Relaxed structures from a DFT study of one Na atom on free-standing monolayer 1T-TiS2 with two S vacancies, one in each face and as close as they can be

They can include metastable forms and reference structures, such as a clean host or a free molecule. Learned potentials proposed many of the starting structures, and made any amorphous part.

A slab (NaS30Ti16, net moment 3 μB), relaxed in r2SCAN+rVV10:
47
Lattice="13.645 0 0 -6.8225 11.8169 0 0 0 17" pbc="T T F"
S 4.321 2.566 6.082
S 10.934 2.59 6.125
S 2.511 5.421 6.147
S 9.284 5.412 6.139
S 7.662 8.262 6.106
S -0.913 11.392 6.131
S 7.639 2.518 6.168
S -0.917 5.437 6.166
S 5.936 5.445 6.169
S -2.616 8.377 6.161
S 0.781 8.383 6.153
S 4.185 8.442 6.212
S 2.528 11.329 6.214
S 0.725 2.327 6.335
S -4.496 11.383 6.328
Ti 2.775 1.69 7.422
Ti -0.91 7.361 7.513
Ti -2.54 10.344 7.502
Ti 0.693 10.354 7.547
Ti 6.031 1.541 7.599
Ti 9.247 1.507 7.612
Ti 12.471 1.934 7.596
Ti 0.831 4.49 7.59
Ti 4.277 4.551 7.609
Ti 10.932 4.586 7.61
Ti 2.427 7.32 7.56
Ti 9.38 7.264 7.602
Ti 5.866 7.368 7.587
Ti 7.864 9.927 7.571
Ti 7.614 4.464 7.652
Ti 3.903 10.204 7.74
S 5.976 9.557 8.829
S 11.189 0.492 8.855
S 7.61 0.489 9.037
S 4.158 0.55 8.963
S 2.511 3.43 8.973
S 5.909 3.481 9.031
S 9.3 3.478 9.035
S 0.765 6.427 9.008
S 7.601 6.424 9.024
S 4.185 6.45 9.032
S -0.922 9.358 9
S -0.957 3.589 9.076
S -2.58 6.448 9.06
S -4.242 9.291 9.077
S 2.378 9.312 9.092
Na -2.483 10.469 10.918

A slab (NaS30Ti16, net moment 1 μB), relaxed in r2SCAN+rVV10:
47
Lattice="13.645 0 0 -6.8225 11.8169 0 0 0 17" pbc="T T F"
S 4.431 2.561 6.117
S 11.06 2.6 6.123
S 7.783 8.287 6.132
S 7.73 2.533 6.181
S 2.635 5.416 6.171
S 6.055 5.435 6.184
S 9.405 5.435 6.153
S -0.781 5.463 6.205
S -2.484 8.409 6.208
S 0.906 8.402 6.196
S 4.312 8.414 6.193
S 2.617 11.347 6.188
S -0.817 11.396 6.167
S 0.856 2.341 6.367
S -4.37 11.392 6.369
Ti 2.911 1.683 7.483
Ti 6.135 1.532 7.642
Ti 9.348 1.527 7.587
Ti -1.042 1.965 7.6
Ti 0.957 4.521 7.63
Ti 4.392 4.547 7.644
Ti -2.572 4.602 7.609
Ti -4.118 7.278 7.614
Ti 2.552 7.307 7.582
Ti 5.995 7.333 7.594
Ti -0.794 7.422 7.567
Ti -5.641 9.94 7.606
Ti 4.003 10.195 7.643
Ti -2.422 10.391 7.63
Ti 0.781 10.379 7.583
Ti 7.735 4.464 7.664
S 11.299 0.486 8.84
S 6.068 9.552 8.84
S 4.295 0.565 9.011
S 2.633 3.441 9.012
S 9.425 3.476 9.03
S 0.891 6.436 9.047
S 7.723 6.426 9.031
S -0.806 9.373 9.047
S 7.75 0.504 9.061
S 6.04 3.49 9.058
S -0.841 3.598 9.103
S -2.467 6.455 9.081
S 4.308 6.465 9.064
S -4.13 9.294 9.103
S 2.519 9.336 9.103
Na 4.373 10.405 10.883

A slab (NaS30Ti16, net moment 1 μB), relaxed in r2SCAN+rVV10:
47
Lattice="13.645 0 0 -6.8225 11.8169 0 0 0 17" pbc="T T F"
Na 13.077 0.534 6.444
S 4.431 2.571 7.147
S 0.975 2.575 7.23
S -0.769 5.408 7.2
S 2.695 5.456 7.238
S -2.558 8.381 7.216
S 0.916 8.368 7.198
S -0.875 11.35 7.207
S 9.412 5.324 7.32
S 6.09 5.42 7.345
S 7.705 8.262 7.282
S 7.739 2.46 7.374
S 4.322 8.465 7.423
S 2.687 11.243 7.41
S -4.65 11.393 7.432
S 11.228 2.268 7.729
Ti 2.822 1.71 8.425
Ti 0.983 4.407 8.59
Ti 2.514 7.298 8.647
Ti -0.797 7.446 8.596
Ti -2.503 10.334 8.64
Ti 0.687 10.262 8.646
Ti 6.023 1.445 8.691
Ti -2.404 4.698 8.659
Ti -4.13 7.274 8.676
Ti 9.137 1.244 8.816
Ti 7.704 4.432 8.808
Ti 4.399 4.543 8.753
Ti 5.984 7.335 8.817
Ti 7.921 9.885 8.806
Ti 3.949 10.114 9.063
S 4.152 0.523 9.99
Ti 11.48 2.221 9.951
S 2.608 3.409 10.027
S 0.887 6.446 10.046
S -2.466 6.477 10.141
S -0.923 9.339 10.102
S 6.04 9.544 10.086
S 7.499 0.394 10.222
S 6.006 3.435 10.151
S 9.523 3.394 10.233
S 4.253 6.41 10.187
S 7.748 6.37 10.172
S -4.126 9.25 10.199
S -0.642 3.807 10.343
S 2.338 9.194 10.257
S 10.785 0.186 10.556

A slab (NaS30Ti16, net moment 3 μB), relaxed in r2SCAN+rVV10:
47
Lattice="13.645 0 0 -6.8225 11.8169 0 0 0 17" pbc="T T F"
Na 11.995 0.154 6.388
S -4.079 11.224 7.214
S 4.345 2.51 7.295
S -2.495 8.289 7.349
S 7.691 8.348 7.339
S -0.707 11.366 7.357
S 7.751 2.525 7.463
S 2.499 5.441 7.507
S 9.385 5.389 7.454
S 5.956 5.473 7.454
S 0.887 8.409 7.462
S -0.8 5.372 7.563
S 4.281 8.531 7.561
S 2.715 11.36 7.627
S 11.129 2.476 7.683
S 0.43 0.702 8.494
Ti 2.885 1.369 8.606
Ti -5.668 10.142 8.696
Ti -2.422 10.305 8.69
Ti 6.077 1.524 8.812
Ti 4.271 4.474 8.846
Ti -4.208 7.323 8.819
Ti -0.871 7.498 8.835
Ti 7.661 4.479 8.915
Ti 2.565 7.421 8.889
Ti 5.97 7.398 8.899
Ti 0.77 10.353 8.871
Ti -2.609 4.615 8.999
Ti 9.226 1.533 9.052
Ti 0.866 4.776 9.097
Ti 4.018 10.206 9.242
Ti 12.324 1.797 9.479
S 2.448 3.246 10.014
S 4.259 0.473 10.149
S 6.131 9.562 10.118
S -4.174 9.396 10.192
S 5.923 3.468 10.262
S 4.301 6.399 10.291
S -2.563 6.542 10.347
S 7.684 6.472 10.281
S -0.845 9.377 10.279
S 7.571 0.493 10.358
S 9.312 3.545 10.381
S 0.861 6.56 10.429
S 2.423 9.298 10.486
S 10.927 0.458 10.612
S -0.85 3.694 10.564

A slab (NaS30Ti16, net moment 3 μB), relaxed in r2SCAN+rVV10:
47
Lattice="13.645 0 0 -6.8225 11.8169 0 0 0 17" pbc="T T F"
Na 2.583 9.383 6.11
S 7.746 2.524 7.933
S 4.436 2.572 7.856
S 11.056 2.599 7.891
S 2.625 5.442 7.933
S 9.398 5.434 7.89
S -0.796 5.466 7.946
S 6.048 5.459 7.934
S 7.773 8.289 7.884
S -2.492 8.407 7.942
S -0.801 11.385 7.93
S 0.88 8.395 7.952
S 4.324 8.456 7.995
S 2.654 11.35 7.995
S 0.837 2.334 8.125
S -4.381 11.391 8.112
Ti 2.908 1.686 9.214
Ti -0.847 7.4 9.338
Ti 6.136 1.545 9.387
Ti 9.371 1.56 9.396
Ti -1.055 1.954 9.383
Ti 0.941 4.514 9.374
Ti 7.734 4.473 9.399
Ti -2.585 4.603 9.355
Ti 4.397 4.553 9.391
Ti -4.137 7.291 9.353
Ti 2.536 7.314 9.391
Ti 6.03 7.351 9.391
Ti -5.659 9.945 9.371
Ti -2.447 10.389 9.37
Ti 0.77 10.371 9.394
Ti 4.027 10.215 9.559
S 11.295 0.507 10.633
S 6.084 9.552 10.621
S 4.289 0.57 10.743
S 2.632 3.443 10.743
S 7.734 0.516 10.811
S 6.035 3.494 10.798
S 9.417 3.501 10.798
S 0.87 6.433 10.805
S 7.732 6.424 10.793
S -2.483 6.456 10.831
S 4.309 6.459 10.808
S -4.127 9.29 10.847
S -0.829 9.369 10.805
S -0.851 3.614 10.854
S 2.485 9.321 10.89

A slab (NaS30Ti16, net moment 3 μB), relaxed in r2SCAN+rVV10:
47
Lattice="13.645 0 0 -6.8225 11.8169 0 0 0 17" pbc="T T F"
S 4.329 2.42 6.082
S 10.934 2.461 6.109
S 2.532 5.285 6.131
S 9.278 5.289 6.138
S 7.661 8.131 6.119
S -0.92 11.239 6.146
S 7.634 2.376 6.166
S -0.927 5.318 6.162
S 5.946 5.313 6.168
S -2.621 8.26 6.163
S 0.777 8.258 6.154
S 4.198 8.3 6.214
S 2.529 11.178 6.212
S 0.731 2.182 6.335
S -4.488 11.239 6.325
Ti 2.8 1.514 7.421
Ti 0.813 4.399 7.501
Ti 2.439 7.199 7.543
Ti -0.956 7.307 7.513
Ti 6.029 1.388 7.604
Ti 9.257 1.355 7.588
Ti 12.471 1.801 7.578
Ti 4.299 4.411 7.602
Ti 10.928 4.451 7.601
Ti 9.385 7.132 7.609
Ti 5.879 7.218 7.608
Ti 7.865 9.793 7.586
Ti -2.568 10.25 7.588
Ti 0.675 10.217 7.564
Ti 7.622 4.319 7.651
Ti 3.91 10.057 7.741
S 11.203 0.354 8.838
S 5.974 9.409 8.845
S 4.174 0.416 8.972
S 7.621 0.356 9.032
S 2.504 3.283 8.961
S 5.916 3.337 9.03
S 9.309 3.332 9.025
S 0.771 6.296 8.998
S 4.179 6.307 9.035
S 7.609 6.276 9.031
S -0.929 9.221 9.009
S -0.951 3.455 9.079
S -2.582 6.317 9.059
S -4.245 9.152 9.072
S 2.378 9.175 9.092
Na 0.952 4.39 10.918
